Relaxed structures from a DFT study of a free-standing (011) film of 8 cation layers cut from polar orthorhombic (Pca21) ZrO2; polar axis c, with 2 H2O taken up on each face per 38 Å² cell

They can include metastable forms, forms that only their symmetry keeps from distorting, and reference structures, such as a clean host or a free molecule. Many lattices were held, and may come from another functional. Learned potentials proposed many of the starting structures, and made any amorphous part.

A film (8 H, 36 O and 16 Zr atoms), relaxed in r2SCAN+rVV10:
60
Lattice="5.2732 0 0 0 7.1749 0 0 0 31.8" pbc="T T F"
H 4.685 6.984 7.007
H 4.804 3.457 7.056
H 0.061 4.908 7.508
O 0.2 3.9 7.587
O 5.181 6.473 7.651
H 3.203 4.697 8.84
O 1.481 1.716 9.417
O 4.194 1.673 9.358
Zr 0.238 0.068 9.564
O 3.641 4.539 9.68
Zr 0.254 3.348 9.822
O 1.054 5.274 9.786
Zr 2.922 1.655 11.041
O 4.106 6.912 11.066
O 1.469 0.077 11.355
Zr 2.507 5.396 11.366
O 4.502 2.957 11.529
O 1.748 3.366 11.481
O 3.825 5.14 12.967
O 3.392 1.13 13.11
O 1.209 5.381 13.08
Zr 5.131 7.063 13.059
Zr 0.174 3.559 13.268
O 0.78 1.582 13.599
O 4.174 3.35 14.818
Zr 2.554 1.721 14.926
O 1.56 3.586 14.905
Zr 2.839 5.233 14.899
O 4.572 6.54 14.961
O 1.912 6.948 15.35
O 3.835 1.545 16.564
O 1.219 1.791 16.713
Zr 5.168 3.415 16.783
O 3.43 4.722 16.801
Zr 0.162 7.149 16.775
O 0.808 5.171 17.122
O 4.098 6.922 18.343
O 1.447 0.006 18.533
Zr 2.795 1.638 18.458
O 4.554 2.861 18.633
Zr 2.487 5.351 18.553
O 1.857 3.37 18.923
O 3.883 5.099 20.08
Zr 5.083 6.998 20.304
O 3.357 1.059 20.371
O 1.271 5.405 20.401
Zr 0.171 3.529 20.497
O 0.781 1.539 20.814
O 3.963 3.274 21.849
Zr 2.872 5.148 21.957
Zr 2.484 1.785 22.117
O 1.472 3.566 22.167
O 4.471 6.446 22.154
O 1.837 6.922 22.696
H 0.863 6.783 22.772
O 2.988 2.023 24.1
O 3.201 4.612 24.146
H 3.142 3.602 24.263
H 4.091 4.868 24.41
H 2.698 1.427 24.793

A film (8 H, 36 O and 16 Zr atoms), relaxed in r2SCAN+rVV10:
60
Lattice="5.2732 0 0 0 7.1749 0 0 0 31.7" pbc="T T F"
H 0.012 3.121 7.02
H 5.125 5.706 7.489
O 0.151 3.743 7.736
O 4.919 6.593 7.834
H 3.411 1.714 8.551
H 3.382 4.904 8.899
O 3.994 1.71 9.318
O 1.378 1.704 9.532
Zr 0.188 0.026 9.625
Zr 0.231 3.45 9.731
O 3.616 4.565 9.772
O 1.048 5.328 9.872
O 4.052 6.978 11.126
Zr 2.802 1.699 11.22
Zr 2.484 5.435 11.446
O 1.422 0.08 11.478
O 4.539 2.83 11.51
O 1.75 3.42 11.579
O 3.818 5.128 12.998
Zr 5.109 7.074 13.111
O 3.348 1.138 13.203
O 1.182 5.389 13.164
Zr 0.134 3.556 13.275
O 0.749 1.59 13.663
O 4.126 3.356 14.85
Zr 2.514 1.749 15.018
O 1.498 3.597 14.961
Zr 2.803 5.231 14.964
O 4.543 6.526 15.012
O 1.888 6.956 15.416
O 3.813 1.554 16.625
O 1.192 1.806 16.785
Zr 5.128 3.433 16.813
Zr 0.153 7.145 16.805
O 3.38 4.71 16.86
O 0.777 5.17 17.198
O 4.079 6.908 18.365
Zr 2.778 1.65 18.54
O 1.422 0.006 18.587
O 4.531 2.891 18.686
Zr 2.486 5.347 18.668
O 1.858 3.378 19.018
O 3.862 5.154 20.216
Zr 5.115 7.018 20.246
O 3.346 1.009 20.409
Zr 0.15 3.549 20.548
O 1.229 5.425 20.462
O 0.767 1.535 20.83
O 3.96 3.244 21.902
Zr 2.48 1.797 22.175
O 1.443 3.563 22.212
Zr 2.845 5.073 22.177
O 4.529 6.519 22.232
H 0.013 6.656 22.829
O 1.827 6.923 22.792
H 2.08 7.006 23.726
O 2.861 1.707 24.121
O 3.136 4.853 24.124
H 3.066 2.554 24.539
H 3.877 5.099 24.68

A film (8 H, 36 O and 16 Zr atoms), relaxed in r2SCAN+rVV10:
60
Lattice="5.2732 0 0 0 7.1749 0 0 0 31.6" pbc="T T F"
H 1.096 3.595 7.015
H 5.1 7.029 7.01
O 0.343 3.894 7.532
H 0.323 4.923 7.495
O 0.242 6.475 7.674
H 3.361 4.944 8.626
O 1.561 1.649 9.417
O 3.828 4.771 9.447
O 4.313 1.598 9.51
Zr 0.408 7.126 9.665
Zr 0.335 3.329 9.763
O 1.226 5.196 9.797
Zr 3.001 1.592 11.064
O 4.363 6.831 11.246
Zr 2.738 5.172 11.312
O 1.775 7.094 11.347
O 1.759 3.268 11.387
O 4.379 3.396 11.4
O 1.112 5.176 13.039
O 3.658 1.492 13.066
Zr 0.072 3.379 13.246
O 3.733 5.185 13.169
Zr 0.007 6.95 13.195
O 0.964 1.563 13.336
Zr 2.612 1.553 14.849
O 4.217 3.334 14.943
O 1.601 3.402 14.93
Zr 2.646 5.168 14.917
O 1.572 6.909 14.944
O 4.21 6.963 14.954
O 0.964 1.567 16.727
O 3.593 1.568 16.724
O 3.607 5.151 16.737
Zr 5.2 3.35 16.789
O 0.957 5.147 16.773
Zr 5.208 6.951 16.782
Zr 2.54 1.561 18.483
O 1.495 3.345 18.53
O 4.123 3.362 18.539
Zr 2.518 5.147 18.502
O 1.501 6.95 18.524
O 4.128 6.952 18.538
O 0.848 1.553 20.285
O 3.523 1.579 20.347
O 0.854 5.143 20.258
Zr 5.098 3.343 20.386
O 3.526 5.164 20.354
Zr 5.097 6.934 20.384
Zr 2.309 1.546 22.044
O 1.29 3.35 22.019
Zr 2.315 5.134 22.049
O 1.29 6.924 22.024
O 3.911 3.367 22.214
O 3.911 6.972 22.212
H 4.397 3.377 23.046
H 4.4 6.974 23.042
O 2.563 1.561 24.017
O 2.608 5.141 24.018
H 2.496 2.335 24.585
H 2.521 5.908 24.59
